Relaxed structures from a DFT study of SiH2I2 adsorbed on bare α-Al2O3(0001)

They can include metastable forms and reference structures, such as a clean host or a free molecule. Learned potentials proposed many of the starting structures, and made any amorphous part.

A slab (Al56H2I2O84Si), relaxed in r2SCAN+rVV10 with the first 35 atoms held:
145
Lattice="12.5758 0 0 -6.2879 10.891 0 0 0 28" pbc="T T F"
Al 0.001 0 5
Al 8.085 1.556 5
Al 3.594 3.112 5
Al -0.897 4.668 5
Al 7.187 6.224 5
Al 2.696 7.78 5
Al -1.796 9.335 5
O 11.002 0.59 5.137
O 1.299 1.069 5.137
O 3.871 1.453 5.137
O 6.511 2.146 5.137
O 9.383 2.625 5.137
O -0.621 3.009 5.137
O 2.019 3.702 5.137
O 4.892 4.181 5.137
O 7.464 4.565 5.137
O -2.472 5.258 5.137
O 0.401 5.737 5.137
O 2.972 6.121 5.137
O 5.612 6.814 5.137
O -4.091 7.293 5.137
O -1.519 7.677 5.137
O 1.121 8.369 5.137
O 3.994 8.848 5.137
O 6.565 9.233 5.137
O -3.37 9.925 5.137
O -0.498 10.404 5.137
O 2.074 10.789 5.137
Al 5.391 1.038 6.002
Al 0.899 2.594 6.002
Al 8.984 4.149 6.002
Al 4.492 5.705 6.002
Al 0.001 7.261 6.002
Al -4.49 8.817 6.002
Al 3.594 10.373 6.002
Al 2.698 0.519 6.281
Al 10.778 2.075 6.284
Al 6.289 3.63 6.285
Al 1.797 5.185 6.286
Al -2.693 6.742 6.283
Al 5.391 8.298 6.278
Al 0.897 9.855 6.286
O 4.281 0.065 7.279
O 6.79 0.559 7.28
O 9.591 0.935 7.281
O -0.212 1.627 7.274
O 2.302 2.123 7.285
O 5.102 2.488 7.279
O 7.87 3.17 7.285
O 10.384 3.67 7.287
O 0.609 4.048 7.287
O 3.373 4.734 7.293
O 5.891 5.226 7.278
O 8.698 5.595 7.273
O -1.115 6.285 7.288
O 1.401 6.777 7.288
O 4.197 7.154 7.28
O 6.972 7.841 7.268
O -3.083 8.341 7.28
O -0.288 8.71 7.288
O 2.482 9.397 7.286
O 4.989 9.895 7.278
O -4.769 10.277 7.263
Al 0.008 0.013 8.148
Al 8.079 1.55 8.181
Al 3.598 3.108 8.18
Al -0.901 4.666 8.185
Al 7.193 6.223 8.15
Al 2.69 7.775 8.158
Al -1.792 9.344 8.186
Al 5.385 1.034 8.585
Al 0.901 2.603 8.589
Al 8.981 4.143 8.586
Al 4.482 5.69 8.604
Al -0.016 7.257 8.594
Al -4.458 8.817 8.583
Al 3.591 10.383 8.596
O 5.762 6.716 9.449
O 8.289 7.181 9.445
O 6.595 9.475 9.391
O 8.363 0.104 9.469
O 11.187 0.489 9.453
O 1.119 0.987 9.478
O 3.879 1.655 9.488
O 6.677 2.026 9.483
O 9.196 2.524 9.491
O -0.611 3.215 9.49
O 2.19 3.6 9.495
O 4.7 4.066 9.465
O 7.461 4.768 9.464
O -2.312 5.142 9.491
O 0.211 5.644 9.492
O 3.004 6.344 9.536
O -1.527 7.881 9.496
O 1.291 8.258 9.466
O 3.819 8.714 9.481
O -3.183 9.82 9.462
O -0.686 10.311 9.485
Al 5.474 8.363 10.276
Al 2.686 0.501 10.485
Al 10.774 2.058 10.485
Al 6.277 3.625 10.461
Al 1.799 5.188 10.504
Al -2.732 6.755 10.491
Al 0.881 9.858 10.473
Al 0.007 0.009 10.728
Al 7.161 6.223 10.717
Al 2.652 7.787 10.726
Al 8.093 1.537 10.771
Al 3.588 3.116 10.76
Al -0.91 4.67 10.768
Al -1.844 9.322 10.78
O 6.726 7.762 11.508
O 5.154 9.746 11.501
O 6.957 0.441 11.629
O 9.611 1.091 11.636
O -0.405 1.508 11.631
O 2.464 2.001 11.626
O 5.106 2.702 11.635
O 7.679 3.074 11.618
O -2.03 3.551 11.63
O 0.614 4.253 11.639
O 3.206 4.643 11.65
O 6.043 5.122 11.578
O 8.667 5.811 11.621
O -1.325 6.195 11.64
O 1.556 6.683 11.624
O -3.006 8.239 11.638
O -0.301 8.913 11.627
O 2.295 9.303 11.589
O -4.786 10.435 11.598
O -2.209 10.858 11.636
Al 5.381 1.036 11.744
Al 8.97 4.153 11.75
Al 0.888 2.59 11.764
Al -0.024 7.259 11.809
O 4.111 7.355 11.942
Al 3.608 10.332 11.935
Al -4.581 8.796 12.04
Al 4.521 5.594 12.133
H 3.959 9.28 13.528
Si 4.347 7.792 13.56
H 4.842 6.239 13.76
I 6.652 8.49 14.597
I 2.548 7.33 15.209

A slab (Al56H2I2O84Si), relaxed in r2SCAN+rVV10 with the first 35 atoms held:
145
Lattice="12.5758 0 0 -6.2879 10.891 0 0 0 28" pbc="T T F"
Al 0.001 0 5
Al 8.085 1.556 5
Al 3.594 3.112 5
Al -0.897 4.668 5
Al 7.187 6.224 5
Al 2.696 7.78 5
Al -1.796 9.335 5
O 11.002 0.59 5.137
O 1.299 1.069 5.137
O 3.871 1.453 5.137
O 6.511 2.146 5.137
O 9.383 2.625 5.137
O -0.621 3.009 5.137
O 2.019 3.702 5.137
O 4.892 4.181 5.137
O 7.464 4.565 5.137
O -2.472 5.258 5.137
O 0.401 5.737 5.137
O 2.972 6.121 5.137
O 5.612 6.814 5.137
O -4.091 7.293 5.137
O -1.519 7.677 5.137
O 1.121 8.369 5.137
O 3.994 8.848 5.137
O 6.565 9.233 5.137
O -3.37 9.925 5.137
O -0.498 10.404 5.137
O 2.074 10.789 5.137
Al 5.391 1.038 6.002
Al 0.899 2.594 6.002
Al 8.984 4.149 6.002
Al 4.492 5.705 6.002
Al 0.001 7.261 6.002
Al -4.49 8.817 6.002
Al 3.594 10.373 6.002
Al 2.695 0.52 6.284
Al 10.782 2.071 6.283
Al 6.286 3.631 6.283
Al 1.798 5.186 6.285
Al -2.693 6.744 6.283
Al 5.39 8.3 6.284
Al 0.9 9.853 6.284
O 4.276 0.06 7.283
O 6.786 0.559 7.277
O 9.59 0.942 7.286
O -0.213 1.622 7.274
O 2.303 2.116 7.28
O 5.102 2.491 7.28
O 7.87 3.172 7.284
O 10.382 3.677 7.28
O 0.615 4.048 7.278
O 3.385 4.731 7.278
O 5.905 5.226 7.291
O 8.692 5.601 7.284
O -1.118 6.279 7.291
O 1.402 6.783 7.285
O 4.207 7.153 7.28
O 6.971 7.843 7.279
O -3.088 8.339 7.281
O -0.289 8.71 7.284
O 2.478 9.399 7.281
O 4.995 9.898 7.278
O -4.777 10.267 7.277
Al 0.001 0.007 8.17
Al 8.072 1.546 8.181
Al 3.592 3.114 8.176
Al -0.887 4.656 8.181
Al 7.189 6.238 8.185
Al 2.701 7.781 8.176
Al -1.797 9.334 8.18
Al 8.983 4.147 8.537
Al 5.384 1.035 8.581
Al 0.905 2.592 8.602
Al 4.494 5.703 8.583
Al 0.001 7.259 8.585
Al -4.493 8.824 8.581
Al 3.596 10.375 8.602
O 8.364 0.117 9.467
O 11.188 0.491 9.456
O 1.115 0.966 9.465
O 3.881 1.659 9.48
O 6.675 2.024 9.478
O 9.199 2.565 9.504
O -0.615 3.223 9.459
O 2.207 3.597 9.464
O 4.712 4.089 9.483
O 7.51 4.751 9.514
O -2.336 5.125 9.513
O 0.21 5.639 9.484
O 2.989 6.321 9.486
O 5.79 6.695 9.483
O 8.295 7.209 9.475
O -1.508 7.881 9.484
O 1.292 8.254 9.484
O 3.807 8.741 9.461
O 6.577 9.44 9.475
O -3.2 9.812 9.482
O -0.683 10.312 9.484
Al 2.682 0.528 10.476
Al 10.8 2.062 10.468
Al 6.277 3.616 10.494
Al 1.798 5.172 10.481
Al -2.697 6.755 10.494
Al 5.381 8.316 10.472
Al 0.912 9.855 10.481
Al -0.006 0.011 10.746
Al 8.089 1.538 10.771
Al 3.578 3.11 10.756
Al -0.877 4.649 10.771
Al 7.18 6.242 10.778
Al 2.7 7.788 10.757
Al -1.793 9.342 10.761
Al 8.971 4.16 11.377
O 6.965 0.441 11.636
O 9.619 1.118 11.607
O -0.393 1.534 11.625
O 2.46 2.007 11.613
O 5.099 2.694 11.629
O 7.683 3.071 11.607
O -2.026 3.55 11.605
O 0.633 4.222 11.625
O 3.191 4.631 11.633
O 6.061 5.117 11.621
O 8.707 5.822 11.61
O -1.289 6.185 11.62
O 1.581 6.669 11.622
O 4.216 7.371 11.63
O 6.778 7.765 11.629
O -2.914 8.238 11.63
O -0.272 8.922 11.625
O 2.312 9.313 11.619
O 5.155 9.795 11.592
O -4.778 10.486 11.629
O -2.203 10.863 11.626
Al 5.388 1.036 11.733
Al 4.486 5.707 11.728
Al 0.005 7.261 11.733
Al -4.492 8.827 11.741
Al 0.906 2.58 11.984
Al 3.6 10.367 11.969
H 10.431 2.652 13.509
Si 10.905 2.006 14.744
I 0.803 2.215 14.803
I 3.893 10.527 14.797
H 10.462 2.544 16.045

A slab (Al56H2I2O84Si), relaxed in r2SCAN+rVV10 with the first 35 atoms held:
145
Lattice="12.5758 0 0 -6.2879 10.891 0 0 0 28" pbc="T T F"
Al 0.001 0 5
Al 8.085 1.556 5
Al 3.594 3.112 5
Al -0.897 4.668 5
Al 7.187 6.224 5
Al 2.696 7.78 5
Al -1.796 9.335 5
O 11.002 0.59 5.137
O 1.299 1.069 5.137
O 3.871 1.453 5.137
O 6.511 2.146 5.137
O 9.383 2.625 5.137
O -0.621 3.009 5.137
O 2.019 3.702 5.137
O 4.892 4.181 5.137
O 7.464 4.565 5.137
O -2.472 5.258 5.137
O 0.401 5.737 5.137
O 2.972 6.121 5.137
O 5.612 6.814 5.137
O -4.091 7.293 5.137
O -1.519 7.677 5.137
O 1.121 8.369 5.137
O 3.994 8.848 5.137
O 6.565 9.233 5.137
O -3.37 9.925 5.137
O -0.498 10.404 5.137
O 2.074 10.789 5.137
Al 5.391 1.038 6.002
Al 0.899 2.594 6.002
Al 8.984 4.149 6.002
Al 4.492 5.705 6.002
Al 0.001 7.261 6.002
Al -4.49 8.817 6.002
Al 3.594 10.373 6.002
Al 2.695 0.52 6.267
Al 10.779 2.078 6.286
Al 6.294 3.631 6.282
Al 1.795 5.193 6.284
Al -2.697 6.738 6.282
Al 5.385 8.294 6.283
Al 0.906 9.853 6.282
O 4.27 0.063 7.293
O 6.796 0.556 7.283
O 9.603 0.931 7.279
O -0.209 1.619 7.284
O 2.305 2.114 7.296
O 5.108 2.491 7.273
O 7.877 3.173 7.27
O 10.384 3.677 7.27
O 0.616 4.05 7.286
O 3.368 4.74 7.279
O 5.885 5.225 7.276
O 8.69 5.596 7.27
O -1.114 6.292 7.278
O 1.401 6.789 7.283
O 4.198 7.158 7.282
O 6.963 7.841 7.284
O -3.092 8.334 7.27
O -0.277 8.716 7.276
O 2.482 9.397 7.282
O 4.994 9.885 7.281
O -4.779 10.273 7.293
Al -1.775 9.307 8.147
Al 8.107 1.567 8.176
Al 3.608 3.149 8.157
Al -0.913 4.677 8.175
Al 7.182 6.199 8.174
Al 2.692 7.783 8.187
Al 6.259 10.882 8.165
Al 5.463 1.045 8.592
Al 0.869 2.643 8.605
Al 8.981 4.15 8.595
Al 4.485 5.721 8.601
Al 0.008 7.256 8.6
Al -4.527 8.754 8.595
Al 3.588 10.37 8.601
O 3.904 1.703 9.423
O 6.717 2.056 9.442
O -0.641 3.234 9.445
O 8.296 7.158 9.441
O -3.191 9.773 9.419
O 8.367 0.106 9.466
O 11.196 0.474 9.47
O 1.119 0.966 9.461
O 9.212 2.531 9.474
O 2.208 3.544 9.52
O 4.692 4.088 9.47
O 7.461 4.76 9.473
O -2.306 5.158 9.473
O 0.216 5.639 9.467
O 2.966 6.325 9.489
O 5.783 6.708 9.466
O -1.515 7.895 9.468
O 1.285 8.274 9.489
O 3.815 8.754 9.488
O 6.61 9.478 9.517
O -0.738 10.318 9.5
Al 2.746 0.51 9.852
Al 10.804 2.08 10.474
Al 6.273 3.607 10.477
Al 1.777 5.175 10.506
Al -2.721 6.761 10.475
Al 5.406 8.299 10.502
Al 0.879 9.882 10.501
Al 8.084 1.556 10.749
Al -0.904 4.68 10.746
Al 7.174 6.219 10.744
Al 0.012 0.002 10.787
Al 3.586 3.118 10.779
Al 2.686 7.785 10.769
Al -1.816 9.33 10.756
O 6.936 0.467 11.574
O 9.618 1.137 11.609
O -0.336 1.55 11.567
O 5.09 2.634 11.565
O 7.682 3.077 11.632
O -2.016 3.567 11.627
O 0.611 4.241 11.583
O 6.047 5.104 11.61
O 8.694 5.81 11.625
O -1.31 6.218 11.607
O 1.552 6.685 11.632
O 4.208 7.358 11.632
O 6.796 7.752 11.576
O -2.987 8.281 11.565
O 2.293 9.316 11.633
O 5.18 9.796 11.645
O 4.018 0.093 11.667
O 3.186 4.622 11.653
O -0.318 8.945 11.651
Al 8.98 4.151 11.821
Al 4.483 5.702 11.834
Al -0.018 7.281 11.835
Al 3.597 10.376 11.831
O 2.364 1.976 11.852
O -4.73 10.408 11.893
Al 5.55 1.142 12.332
Al 0.69 2.711 12.34
Al -4.503 8.581 12.352
Si 2.685 0.519 12.569
H 5.341 1.053 13.891
H 2.836 0.48 14.008
I 0.574 2.647 14.837
I -4.427 8.419 14.846
